Relaxed structures: CaRu on amorphous Al2O3

The learned potential PET-MAD made the oxide and the electrode by melting and quenching. DFT then relaxed the atoms toward forces of 0.1 eV/Å.

A periodic stack of oxide and electrode (Al58Ca22O87Ru21), relaxed in r2SCAN:
188
Lattice="10.5 0 0 0 10.5 0 0 0 26.6412" pbc="T T T"
Al 0.695 0.111 0.049
O 6.395 3.084 0.139
O 3.783 3.784 0.4
O 9.166 4.34 0.41
Al 3.07 5.413 0.542
O 6.376 5.554 0.451
O 4.246 0.92 0.575
Al 5.973 1.422 0.583
Al 3.079 2.216 0.855
O 1.982 9.529 0.925
Al 3.778 9.677 0.883
Al 7.461 4.272 1.019
O 1.371 5.736 0.977
Al 1.29 7.704 1.024
Al 5.886 7.214 1.16
O 9.981 7.778 1.371
Al 10.321 5.077 1.603
O 4.186 6.436 1.584
O 0.038 0.846 1.743
O 5.229 9.059 1.756
O 6.4 1.056 2.246
O 8.322 9.409 2.526
O 2.601 2.193 2.568
O 6.895 7.183 2.596
Al 0.803 2.123 2.706
O 7.601 3.735 2.668
O 0.43 3.858 2.734
O 2.102 7.544 2.693
O 9.184 5.838 2.76
Al 6.573 9.799 2.752
Al 8.712 7.621 2.866
Al 9.565 0.127 3.197
Al 3.488 6.43 3.232
Al 6.892 2.323 3.494
O 2.904 4.81 3.594
O 8.207 1.102 3.976
Al 3.346 3.046 4.046
Al 8.334 4.757 4.037
O 5.185 2.798 4.063
Al 1.301 8.118 4.128
O 0.22 1.364 4.167
O 10.464 9.273 4.225
Al 1.05 4.726 4.328
Al 6.446 7.224 4.332
O 6.198 9.148 4.365
O 4.546 7.05 4.57
O 8.32 7.569 4.643
O 6.852 5.527 4.867
O 1.205 6.499 4.932
O 9.833 4.678 5.05
O 2.558 8.963 5.018
O 1.814 3.27 5.121
O 7.595 3.182 5.167
O 3.676 1.504 5.497
Al 8.339 1.578 5.717
Al 0.795 1.956 5.725
Al 5.272 2.243 5.803
Al 3.708 7.896 5.942
Al 3.037 10.445 5.909
Al 6.198 9.722 6.022
Al 10.437 9.721 6.044
O 6.512 0.98 6.134
O 1.346 0.346 6.383
Al 6.954 4.515 6.404
Al 8.517 7.511 6.383
O 9.061 0.149 6.498
O 4.469 9.456 6.51
O 9.878 2.567 6.588
O 10.283 8.045 6.742
Al 1.098 6.682 6.762
O 5.458 3.624 6.854
Al 9.605 4.417 6.862
O 7.15 8.532 6.919
O 8.316 5.869 7.069
O 2.71 7.176 7.139
O 0.532 5.234 7.571
Ca 9.281 1.68 8.691
Ca 5.754 3.184 9.111
Ca 7.17 9.373 9.105
Ca 1.527 4.142 9.677
Ca 8.299 5.694 9.723
Ca 0.663 8.908 10.333
Ca 3.409 0.837 10.424
Ca 4.669 6.553 10.781
Ru 0.392 1.459 10.934
Ru 8.889 0.32 11.333
Ru 6.657 1.154 11.251
Ru 7.523 7.95 11.575
Ru 5.673 9.471 11.56
Ru 6.139 3.425 11.922
Ru 3.721 3.778 12.07
Ru 3.415 9.005 12.27
Ca 9.323 3.446 12.434
Ru 1.873 2.342 12.492
Ru 6.969 5.67 12.517
Ru 9.804 9.124 12.775
Ru 1.577 10.375 12.896
Ca 1.869 6.449 12.979
Ru 9.143 6.886 13.278
Ca 4.424 1.018 13.681
Ru 4.606 5.284 13.715
Ru 4.998 7.615 13.672
Ca 7.303 10.068 13.831
Ru 7.155 6.776 14.731
Ru 0.8 8.62 14.725
Ru 3.175 9.061 14.775
Ca 10.215 0.842 15.045
Ca 2.483 3.48 14.972
Ca 6.697 3.761 15.048
Ru 8.995 8.394 15.572
Ru 5.651 8.674 15.824
Ca 10.156 5.814 15.992
Ca 3.532 6.687 16.324
Ru 7.543 9.946 16.638
Ca 7.195 6.72 17.597
Ca 4.051 10.075 17.65
Ca 0.155 9.009 17.861
Ca 8.329 2.479 18.566
O 3.914 8.517 19.482
Ca 7.414 9.62 19.512
O 1.535 10.205 19.515
Al 0.82 6.394 19.666
O 10.412 2.183 19.794
O 6.831 7.34 19.784
Al 6.391 4.482 20.041
O 1.738 4.865 20.045
O 6.521 2.695 20.144
O 4.756 5.553 20.184
O 9.631 9.516 20.195
Al 0.139 0.506 20.309
Al 5.104 7.438 20.257
Al 2.493 9.042 20.4
Al 0.892 3.373 20.708
O 9.741 6.71 20.73
Al 3.374 4.517 20.865
O 1.835 7.438 20.922
Al 7.956 6.595 20.977
O 2.567 2.845 21.154
O 7.252 0.333 21.548
Al 9.794 8.34 21.522
O 5.425 8.605 21.618
Al 6.099 1.893 21.682
O 7.179 5.182 21.722
O 4.817 3.395 22.025
O 0.039 3.997 22.048
O 2.638 9.842 22.007
O 10.281 0.747 22.116
O 8.098 8.064 22.064
O 4.713 0.865 22.375
O 3.29 5.439 22.442
Al 8.578 1.08 22.622
Al 3.398 2.078 22.555
Al 2.262 6.883 22.557
Al 6.983 9.331 22.635
Al 4.289 9.487 22.718
O 7.474 2.515 22.786
O 0.345 8.738 22.851
Al 7.391 4.24 23.238
Al 1.119 10.366 23.167
Al 4.376 4.434 23.421
O 1.99 1.387 23.484
Al 0.051 4.886 23.48
O 3.34 7.947 23.53
O 0.921 6.406 23.587
O 8.195 10.297 23.8
O 5.723 9.322 23.917
O 8.852 4.649 24.148
O 3.417 3.188 24.18
O 5.913 4.532 24.314
Al 0.478 8.038 24.574
Al 1.873 2.55 24.793
O 0.666 3.84 24.859
O 0.933 9.905 24.934
O 9.102 1.982 25.229
Al 3.395 7.513 25.222
O 9.498 7.533 25.257
Al 8.397 0.453 25.422
Al 9.5 3.61 25.463
O 3.947 5.844 25.623
Al 6.015 9.234 25.625
O 1.778 7.564 25.893
O 6.715 0.317 26.081
Al 5.335 4.498 26.064
O 4.345 8.747 26.074
O 1.733 1.749 26.407
O 9.396 10.018 26.503
O 7.045 8.141 26.591
Al 8.889 8.313 26.63

A periodic stack of oxide and electrode (Al58Ca22O87Ru21), relaxed in r2SCAN:
188
Lattice="10.5 0 0 0 10.5 0 0 0 26.224" pbc="T T T"
O 5.417 2.58 0.004
O 4.734 5.491 0.134
O 6.543 10.498 0.079
O 7.584 4.279 0.199
Al 6.498 8.8 0.209
O 1.141 1.753 0.347
Al 1.441 3.524 0.422
Al 5.916 4.221 0.562
O 8.221 8.297 0.573
Al 6.421 1.413 1.001
Al 3.16 5.452 0.986
O 1.164 9.733 0.961
O 10.472 4.082 1.243
O 5.218 8.261 1.217
Al 8.724 3.568 1.266
O 2.939 3.75 1.491
O 8.103 1.87 1.622
Al 1.003 8.066 1.712
O 2.297 6.756 1.81
Al 1.413 0.739 1.85
O 9.979 7.081 2.332
Al 8.399 7.9 2.314
O 5.385 1.527 2.441
O 5.707 4.204 2.365
O 2.96 1.127 2.566
Al 4.01 2.843 2.621
Al 10.282 5.316 2.6
O 8.634 4.632 2.723
O 6.96 6.939 2.807
Al 5.315 7.76 2.846
O 0.022 0.821 2.926
Al 8.745 0.773 2.903
O 8.28 9.504 3.129
Al 7.013 5.17 3.181
Al 4.396 0.344 3.318
O 4.246 6.532 3.568
O 1.478 8.322 3.609
O 1.178 5.255 3.692
Al 2.359 6.719 3.689
O 5 9.249 3.817
O 3.425 3.464 4.222
O 8.572 1.401 4.538
Al 0.089 1.105 4.759
O 0.524 2.738 4.845
Al 1.724 3.924 4.832
O 4.416 1.115 4.877
O 7.306 5.146 4.902
Al 8.376 9.267 4.984
Al 1.027 9.096 5.208
O 1.729 0.252 5.324
O 8.484 7.607 5.3
O 9.96 9.944 5.296
Al 4.4 6.278 5.392
O 2.67 6.506 5.461
Al 4.486 2.814 5.581
Al 5.387 9.2 5.662
O 6.961 10.099 5.73
O 6.286 2.698 5.91
O 5.462 7.493 5.939
Al 7.506 1.362 5.985
Al 8.467 6.061 6.013
O 4.785 4.692 6.146
Al 3.222 0.668 6.163
Al 6.522 4.413 6.274
O 1.717 4.453 6.523
O 10.08 5.714 6.638
O 1.192 8.15 6.625
O 4.061 9.733 6.672
Al 1.343 6.369 6.817
O 3.493 2.225 6.926
O 7.576 5.22 7.403
O 8.253 1.627 7.506
Al 0.31 4.244 7.69
Ca 2.978 8.335 8.041
Ca 3.383 4.15 8.177
Ca 9.934 0.933 8.719
Ca 7.659 3.335 9.018
Ca 9.058 6.503 9.125
Ru 1.619 5.896 9.555
Ru 10.407 3.957 10.031
Ca 3.052 1.336 10.315
Ru 3.732 5.802 10.683
Ca 4.939 8.702 10.954
Ca 1.365 8.303 11.181
Ru 9.761 2.036 11.362
Ru 5.074 4.025 11.514
Ru 9.929 5.711 11.741
Ca 6.602 1.281 11.788
Ca 1.9 3.786 12.002
Ru 8.201 3.929 11.975
Ca 6.55 6.387 12.491
Ca 8.968 9.319 12.507
Ru 0.954 0.837 12.576
Ru 3.472 0.146 12.916
Ru 3.25 6.734 12.918
Ru 4.402 2.325 13.416
Ru 1.021 6.091 13.555
Ru 6.543 3.663 13.741
Ru 4.438 8.637 13.737
Ru 4.131 4.778 13.956
Ca 9.523 2.277 14.247
Ru 2.106 1.878 14.397
Ru 6.741 9.794 14.356
Ca 1.302 9.125 14.526
Ru 1.917 4.258 14.829
Ru 6.556 1.543 14.854
Ca 8.973 6.072 14.875
Ru 6.343 7.662 15.245
Ru 6.068 5.412 15.597
Ca 4.308 0.025 15.857
Ca 3.481 6.823 16.013
Ca 4.143 3.318 16.471
Ca 7.614 3.201 16.968
Ca 7.677 9.787 17.074
Ca 0.69 4.543 17.634
Ca 6.382 6.466 18.328
O 9.44 3.079 18.512
O 6.077 10.392 18.837
O 4.516 7.744 18.895
O 2.592 5.21 19.141
O 1.756 7.838 19.101
Al 3.123 6.839 19.499
Al 4.836 9.367 19.535
O 3.254 10.328 19.535
Al 10.208 1.85 19.622
O 6.882 2.885 19.623
O 0.502 0.144 19.706
O 8.647 0.694 19.67
O 1.411 2.561 19.654
Al 6.946 1.052 19.823
Al 9.699 6.642 19.759
Al 1.738 9.388 19.772
O 3.852 2.777 19.869
Al 8.553 3.807 19.876
O 9.074 8.315 19.863
Al 2.736 1.401 20.152
Al 2.419 3.921 20.247
O 8.208 5.515 20.287
Al 5.349 3.539 20.371
O 5.565 5.263 20.364
Al 9.501 9.848 20.469
O 9.548 2.862 21.053
O 5.238 9.047 21.217
O 3.221 6.971 21.325
O 0.017 6.593 21.443
O 6.379 1.004 21.471
Al 6.904 5.469 21.507
O 1.552 9.066 21.536
O 2.297 1.161 21.871
Al 1.569 7.346 21.903
O 2.415 3.975 22.046
O 5.093 3.351 22.157
Al 4.694 7.566 22.211
O 9.833 10.291 22.195
O 7.44 3.951 22.317
O 6.498 6.96 22.345
Al 5.699 10.181 22.618
Al 9.055 3.252 22.734
Al 1.123 10.429 22.655
Al 6.495 2.315 22.756
Al 2.002 2.482 23.081
Al 3.914 4.3 23.071
Al 10.089 6.137 23.141
O 7.331 9.555 23.275
O 8.2 1.833 23.431
O 9.982 4.468 23.496
O 4.385 5.961 23.516
O 4.495 8.938 23.466
Al 8.741 0.15 23.579
O 1.234 6.76 23.557
Al 7.34 7.816 23.623
O 5.472 1.154 23.713
O 0.801 1.432 23.851
O 9.006 7.36 24.05
O 3.344 2.969 24.209
O 1.637 9.596 24.182
Al 3.3 9.32 24.728
Al 4.416 1.699 25.007
O 6.277 7.642 25.037
O 9.67 10.071 25.03
Al 4.756 6.731 25.092
Al 1.677 6.748 25.229
Al 0.909 0.326 25.389
O 3.228 7.63 25.394
O 3.456 0.355 25.512
Al 9.504 8.343 25.544
O 1.978 5.117 25.865
O 0.432 7.541 26.161

A periodic stack of oxide and electrode (Al58Ca22O87Ru21), relaxed in r2SCAN:
188
Lattice="10.5 0 0 0 10.5 0 0 0 26.8258" pbc="T T T"
O 1.845 1.348 0.043
Al 1.628 8.297 0.172
O 8.042 9.617 0.24
Al 3.744 1.291 0.332
O 4.625 2.833 0.336
Al 9.381 5.322 0.512
O 5.747 7.591 0.537
Al 2.156 5.684 0.622
O 5.139 0.022 0.728
O 8.825 3.615 0.769
Al 4.507 8.873 0.827
Al 6.223 3.249 0.896
Al 9.781 9.613 0.992
Al 6.85 0.081 1.113
O 8.265 6.451 1.06
O 9.844 0.822 1.232
O 7.197 1.794 1.174
O 0.478 5.249 1.208
O 2.448 7.23 1.521
O 1.194 9.553 1.549
Al 1.226 1.007 1.723
Al 6.695 6.493 1.659
O 5.845 4.852 1.804
Al 8.933 2.191 1.893
O 3.065 1.385 2.185
O 2.66 4.651 2.212
O 0.454 2.598 2.406
O 9.568 8.671 2.47
Al 0.973 4.266 2.608
O 4.184 8.966 2.613
Al 4.305 4.831 2.759
O 6.937 9.82 2.789
Al 3.077 7.653 3.075
O 7.016 7.174 3.341
Al 0.565 9.249 3.328
O 8.262 2.135 3.526
O 4.316 6.441 3.54
Al 8.134 8.615 3.453
O 0.783 0.455 3.597
Al 3.675 2.022 3.711
Al 5.351 9.811 3.683
O 4.585 3.62 4.007
O 5.192 1.051 4.055
O 1.737 8.119 4.143
Al 0.542 2.127 4.239
O 0.256 4.154 4.215
Al 6.907 1.706 4.545
Al 5.69 6.999 4.538
O 2.275 2.55 4.741
O 9.275 9.09 4.842
O 5.476 8.664 5.024
O 7.392 0.392 5.591
O 10.095 1.607 5.694
Al 5.191 4.008 5.689
Al 10.303 4.91 5.719
O 2.252 5.695 5.669
O 5.957 5.674 5.687
O 10.282 6.658 5.671
Al 9.094 0.157 5.757
O 6.578 2.919 5.847
Al 1.477 7.253 5.758
Al 2.37 3.969 5.991
O 8.634 4.655 6.168
Al 9.572 8.138 6.472
O 3.893 3.604 6.772
O 0.77 3.758 6.821
Al 7.426 5.856 6.762
O 7.922 7.496 6.812
O 0.879 8.48 6.928
Ca 6.487 9.319 6.984
Al 7.779 3.375 7.089
Al 0.056 2.187 7.347
O 9.307 9.824 7.308
O 1.094 0.959 8.019
O 8.929 2.489 8.056
O 7.052 4.696 8.067
Al 0.452 9.747 8.326
Ca 3.34 1.616 8.642
Ca 7.649 1.116 9.64
Ca 5.391 4.82 9.669
Ca 8.831 4.481 9.944
Ca 5.247 9.098 10.781
Ru 5.239 2.039 11.064
Ca 9.047 8.018 11.192
Ca 2.131 4.707 11.589
Ca 10.163 1.61 11.972
Ru 7.51 3.131 12.148
Ru 7.051 5.683 12.102
Ru 6.89 0.676 12.411
Ru 5.041 4.015 12.417
Ru 4.722 6.56 12.443
Ca 2.077 8.417 12.397
Ca 3.183 1.195 12.853
Ru 9.347 4.486 12.961
Ru 6.715 8.242 13.05
Ru 0.525 6.516 13.695
Ru 0.91 3.496 13.787
Ru 8.547 6.726 13.906
Ru 5.444 2.208 14.141
Ru 2.92 6.052 14.15
Ca 9.359 9.615 14.334
Ru 4.559 8.156 14.35
Ru 3.295 3.705 14.502
Ru 5.986 10.277 14.478
Ca 6.098 5.275 14.872
Ca 8.144 2.345 15.047
Ru 2.934 9.532 15.355
Ru 7.12 8.002 15.541
Ca 1.258 1.483 15.703
Ru 1.29 7.807 15.728
Ru 4.045 1.045 15.855
Ca 10.447 4.94 16.062
Ru 9.446 7.684 16.305
Ca 4.006 7.051 16.859
Ca 6.138 10.091 17.267
Ca 4.077 3.427 17.55
O 9.138 4.522 17.885
Ca 9.681 9.823 18.131
Ca 7.765 6.297 18.214
Al 0.617 7.131 18.188
Ca 2.715 9.981 18.608
Al 10.008 4.285 19.326
O 0.871 8.535 19.338
O 2.918 4.024 19.418
O 0.743 5.617 19.371
Al 4.968 6.104 19.643
O 0.326 2.73 19.795
O 9.035 0.438 20.109
O 2.496 1.032 20.346
Al 2.069 2.733 20.273
O 6.568 5.774 20.52
O 8.723 3.768 20.599
Al 2.227 5.36 20.561
O 8.249 8.067 20.59
Al 9.421 2.05 20.705
O 3.774 6.356 21
Al 1.18 8.341 21.037
Al 8.823 9.576 21.225
O 2.794 9.056 21.314
Al 7.115 7.172 21.547
Al 7.403 4.51 21.57
O 1.315 6.669 21.632
O 1.961 3.87 21.699
Al 3.31 0.351 21.757
O 10.472 9.255 21.985
Al 3.951 7.865 22.153
O 5.766 8.069 22.24
O 6.483 3.303 22.314
O 3.766 1.971 22.443
O 9.516 1.802 22.465
O 7.687 10.04 22.481
O 7.863 5.941 22.662
O 4.317 10.012 22.957
Al 5.374 2.353 23.244
Al 0.916 5.949 23.18
Al 2.803 3.455 23.274
O 10.139 4.722 23.332
Al 6.063 9.734 23.258
Al 8.281 0.924 23.627
Al 10.245 2.978 23.632
O 2.375 5.197 23.82
Al 0.181 9.128 23.76
O 6.46 1.049 23.871
O 10.352 7.293 23.882
O 3.318 7.764 23.856
O 1.414 2.466 24.105
Al 8.922 6.134 24.11
O 4.365 3.447 24.254
O 1.629 9.99 24.332
O 9.252 10.006 24.457
O 8.922 2.375 24.747
Al 3.689 9.47 24.687
O 5.578 8.986 24.875
Al 3.187 6.294 24.982
O 7.825 7.423 25.028
Al 1.956 1.074 25.127
O 5.063 6.048 25.103
O 3.685 0.74 25.338
Al 6.074 7.411 25.497
O 9.071 5.108 25.589
Al 4.8 4.247 25.749
Al 8.73 8.801 25.658
Al 8.277 3.541 25.856
O 1.749 6.792 26.023
O 6.586 3.885 26.082
O 3.323 4.974 26.383
O 3.241 8.911 26.44
O 10.342 8.617 26.454
